Relaxed surfaces of Ta5C4SCl (P3m1)

Miller indices refer to the conventional cell with roughly a = 3.2 Å, c = 16.8 Å. A slab's termination, or an adsorbate's site, needn't be the most stable one. Unless it was free, the lattice is the bulk crystal's, which may come from another functional.

A (0001) slab (4 C, 1 Cl, 1 S and 5 Ta atoms), relaxed in PBEsol with the first 4 atoms held:
11
Lattice="3.1564 0 0 -1.5782 2.7335 0 0 0 28.4521" pbc="T T F"
Ta 0 1.822 11.77
C 0 0 13.013
Ta 1.578 0.911 14.294
C 0 1.822 15.577
Cl 1.578 0.911 7.441
Ta 0 0 9.239
C 1.578 0.911 10.435
Ta 0 0 16.896
C 1.578 0.911 18.137
Ta 0 1.822 19.348
S 0 0 21.001
